Relaxed structures from a DFT study of these cases:
- pseudomorphic Zr on Mg(0001)
- Zr (P63/mmc)

They can include metastable forms and reference structures, such as a clean host or a free molecule. Learned potentials proposed many of the starting structures, and made any amorphous part.

Whole layers (Mg8Zr, net moment 0.7 μB), relaxed in r2SCAN+rVV10 with the first 2 atoms held:
9
Lattice="3.1768 0 0 1.5884 2.7512 0 0 0 40" pbc="T T F"
Mg 0 0 2
Mg 3.177 1.834 4.57
Mg 0 0 7.129
Mg 3.177 1.834 9.681
Mg 0 0 12.233
Mg 3.177 1.834 14.779
Mg 0 0 17.328
Mg 3.177 1.834 19.897
Zr 0 0 22.481

Whole layers (Mg8Zr, net moment 0.8 μB), relaxed in r2SCAN+rVV10 with the first 2 atoms held:
9
Lattice="3.1768 0 0 1.5884 2.7512 0 0 0 40" pbc="T T F"
Mg 0 0 2
Mg 3.177 1.834 4.57
Mg 0 0 7.128
Mg 3.177 1.834 9.679
Mg 1.588 2.751 12.229
Mg 3.177 1.833 14.775
Mg 1.588 2.75 17.322
Mg 3.177 1.833 19.923
Zr 1.588 0.916 22.525

Whole layers (Mg8Zr, net moment 0.5 μB), relaxed in PBEsol with the first 2 atoms held:
9
Lattice="3.1762 0 0 1.5881 2.7507 0 0 0 39.9924" pbc="T T F"
Mg 0 0 2
Mg 3.176 1.834 4.569
Mg 0 0 7.13
Mg 3.176 1.834 9.684
Mg 0 0 12.24
Mg 3.176 1.834 14.786
Mg 0 0 17.338
Mg 3.176 1.834 19.914
Zr 0 0 22.454

Whole layers (Mg8Zr, net moment 0.4 μB), relaxed in rev-vdW-DF2 with the first 2 atoms held:
9
Lattice="3.1893 0 0 1.5946 2.762 0 0 0 40.1572" pbc="T T F"
Mg 0 0 2.008
Mg 3.189 1.841 4.588
Mg 0 0 7.163
Mg 3.189 1.841 9.729
Mg 0 0 12.297
Mg 3.189 1.841 14.853
Mg 0 0 17.416
Mg 3.189 1.841 19.999
Zr 0 0 22.553

Whole layers (Mg8Zr, net moment 0.6 μB), relaxed in RPBE with the first 2 atoms held:
9
Lattice="3.2301 0 0 1.6151 2.7973 0 0 0 40.6712" pbc="T T F"
Mg 0 0 2.034
Mg 3.23 1.865 4.647
Mg 0 0 7.254
Mg 3.23 1.865 9.852
Mg 0 0 12.452
Mg 3.23 1.865 15.041
Mg 0 0 17.637
Mg 3.23 1.865 20.257
Zr 0 0 22.85

Whole layers (Mg8Zr2, net moment 0.8 μB), relaxed in r2SCAN+rVV10 with the first 2 atoms held:
10
Lattice="3.1768 0 0 1.5884 2.7512 0 0 0 40" pbc="T T F"
Mg 0 0 2
Mg 3.177 1.834 4.57
Mg 1.588 2.751 7.129
Mg 3.177 1.834 9.68
Mg 1.588 2.75 12.231
Mg 3.177 1.833 14.775
Mg 1.588 2.75 17.32
Mg 3.177 1.832 19.885
Zr 1.588 2.749 22.541
Zr 1.588 0.915 24.987

Whole layers (Mg8Zr2, net moment 0.7 μB), relaxed in r2SCAN+rVV10 with the first 2 atoms held:
10
Lattice="3.1768 0 0 1.5884 2.7512 0 0 0 40" pbc="T T F"
Mg 0 0 2
Mg 3.177 1.834 4.57
Mg 0 0 7.128
Mg 3.177 1.834 9.678
Mg 0 0 12.23
Mg 3.177 1.834 14.775
Mg 0 0 17.321
Mg 3.177 1.834 19.887
Zr 0 0 22.529
Zr 3.177 1.834 24.982

Whole layers (Mg8Zr2), relaxed in PBEsol with the first 2 atoms held:
10
Lattice="3.1762 0 0 1.5881 2.7507 0 0 0 39.9924" pbc="T T F"
Mg 0 0 2
Mg 3.176 1.834 4.569
Mg 1.588 2.75 7.134
Mg 3.176 1.833 9.69
Mg 1.588 2.75 12.251
Mg 3.176 1.832 14.802
Mg 1.588 2.749 17.357
Mg 3.176 1.832 19.934
Zr 1.588 2.748 22.543
Zr 3.176 1.832 24.939

Whole layers (Mg8Zr2), relaxed in rev-vdW-DF2 with the first 2 atoms held:
10
Lattice="3.1893 0 0 1.5946 2.762 0 0 0 40.1572" pbc="T T F"
Mg 0 0 2.008
Mg 3.189 1.841 4.588
Mg 0 0 7.166
Mg 3.189 1.841 9.734
Mg 0 0 12.307
Mg 3.189 1.841 14.868
Mg 0 0 17.432
Mg 3.189 1.841 20.015
Zr 0 0 22.636
Zr 3.189 1.841 25.053

Whole layers (Mg8Zr2), relaxed in RPBE with the first 2 atoms held:
10
Lattice="3.2301 0 0 1.6151 2.7973 0 0 0 40.6712" pbc="T T F"
Mg 0 0 2.034
Mg 3.23 1.865 4.647
Mg 0.001 0 7.257
Mg 3.231 1.865 9.858
Mg 0.001 0.001 12.463
Mg 3.232 1.866 15.056
Mg 0.002 0.001 17.653
Mg 3.233 1.867 20.269
Zr 0.003 0.002 22.931
Zr 3.233 1.867 25.369

Whole layers (Mg8Zr3), relaxed in r2SCAN+rVV10 with the first 2 atoms held:
11
Lattice="3.1768 0 0 1.5884 2.7512 0 0 0 40" pbc="T T F"
Mg 0 0 2
Mg 3.177 1.834 4.57
Mg 0 0 7.129
Mg 3.177 1.835 9.679
Mg 3.177 0.001 12.233
Mg 3.177 1.835 14.779
Mg 3.177 0.001 17.331
Mg 3.177 1.835 19.897
Zr 3.177 0.001 22.531
Zr 3.177 1.835 25.166
Zr 3.177 0.001 27.626

Whole layers (Mg8Zr3, net moment 0.7 μB), relaxed in r2SCAN+rVV10 with the first 2 atoms held:
11
Lattice="3.1768 0 0 1.5884 2.7512 0 0 0 40" pbc="T T F"
Mg 0 0 2
Mg 3.177 1.834 4.57
Mg 1.588 2.751 7.128
Mg 3.177 1.833 9.678
Mg 1.588 2.75 12.23
Mg 3.177 1.832 14.775
Mg 1.588 2.748 17.326
Mg 3.177 1.83 19.897
Zr 1.588 2.746 22.52
Zr 3.177 1.829 25.136
Zr 1.588 0.913 27.62

Whole layers (Mg8Zr3), relaxed in PBEsol with the first 2 atoms held:
11
Lattice="3.1762 0 0 1.5881 2.7507 0 0 0 39.9924" pbc="T T F"
Mg 0 0 2
Mg 3.176 1.834 4.569
Mg 1.588 2.75 7.132
Mg 3.176 1.833 9.685
Mg 1.588 2.75 12.242
Mg 3.176 1.833 14.789
Mg 1.588 2.749 17.342
Mg 3.176 1.832 19.91
Zr 1.588 2.749 22.515
Zr 3.176 1.832 25.1
Zr 1.588 2.749 27.518

Whole layers (Mg8Zr3), relaxed in rev-vdW-DF2 with the first 2 atoms held:
11
Lattice="3.1893 0 0 1.5946 2.762 0 0 0 40.1572" pbc="T T F"
Mg 0 0 2.008
Mg 3.189 1.841 4.588
Mg 0 0 7.164
Mg 3.189 1.841 9.729
Mg 0 0 12.297
Mg 3.189 1.841 14.854
Mg 0 0 17.416
Mg 3.189 1.841 19.989
Zr 0 0 22.609
Zr 3.189 1.842 25.214
Zr 0 0 27.654

Whole layers (Mg8Zr3), relaxed in RPBE with the first 2 atoms held:
11
Lattice="3.2301 0 0 1.6151 2.7973 0 0 0 40.6712" pbc="T T F"
Mg 0 0 2.034
Mg 3.23 1.865 4.647
Mg 0 0 7.255
Mg 3.23 1.865 9.853
Mg 0 0 12.454
Mg 3.23 1.865 15.045
Mg 0 0 17.641
Mg 3.23 1.865 20.251
Zr 0 0 22.908
Zr 3.23 1.865 25.551
Zr 0 0 28.015

Whole layers (Mg8Zr, net moment 0.8 μB), relaxed in r2SCAN+rVV10 with the first 2 atoms held:
9
Lattice="3.1768 0 0 1.5884 2.7512 0 0 0 40" pbc="T T F"
Mg 0 0 2
Mg 3.177 1.834 4.57
Mg 0 0 7.129
Mg 3.177 1.834 9.686
Mg 0 0 12.239
Mg 3.177 1.834 14.792
Mg 0 0 17.353
Zr 3.177 1.834 19.986
Mg 0 0 22.586

Whole layers (Mg8Zr, net moment 0.8 μB), relaxed in r2SCAN+rVV10 with the first 2 atoms held:
9
Lattice="3.1768 0 0 1.5884 2.7512 0 0 0 40" pbc="T T F"
Mg 0 0 2
Mg 3.177 1.834 4.57
Mg 0 0 7.129
Mg 3.177 1.834 9.687
Mg 1.588 2.75 12.24
Mg 3.177 1.833 14.792
Mg 1.588 2.749 17.356
Zr 3.177 1.832 19.992
Mg 1.588 0.915 22.595

Whole layers (Mg8Zr), relaxed in PBEsol with the first 2 atoms held:
9
Lattice="3.1762 0 0 1.5881 2.7507 0 0 0 39.9924" pbc="T T F"
Mg 0 0 2
Mg 3.176 1.834 4.569
Mg 0 0 7.133
Mg 3.176 1.834 9.693
Mg 0 0 12.251
Mg 3.176 1.834 14.801
Mg 0 0 17.358
Zr 3.176 1.834 19.956
Mg 0 0 22.554

Whole layers (Mg8Zr), relaxed in rev-vdW-DF2 with the first 2 atoms held:
9
Lattice="3.1893 0 0 1.5946 2.762 0 0 0 40.1572" pbc="T T F"
Mg 0 0 2.008
Mg 3.189 1.841 4.588
Mg 0 0 7.164
Mg 3.189 1.841 9.733
Mg 0 0 12.3
Mg 3.189 1.841 14.857
Mg 0 0 17.419
Zr 3.189 1.841 20.029
Mg 0 0 22.648

Whole layers (Mg8Zr, net moment 0.3 μB), relaxed in RPBE with the first 2 atoms held:
9
Lattice="3.2301 0 0 1.6151 2.7973 0 0 0 40.6712" pbc="T T F"
Mg 0 0 2.034
Mg 3.23 1.865 4.647
Mg 0 0 7.255
Mg 3.23 1.865 9.857
Mg 0 0 12.457
Mg 3.23 1.865 15.048
Mg 0 0 17.649
Zr 3.23 1.865 20.294
Mg 0 0 22.933
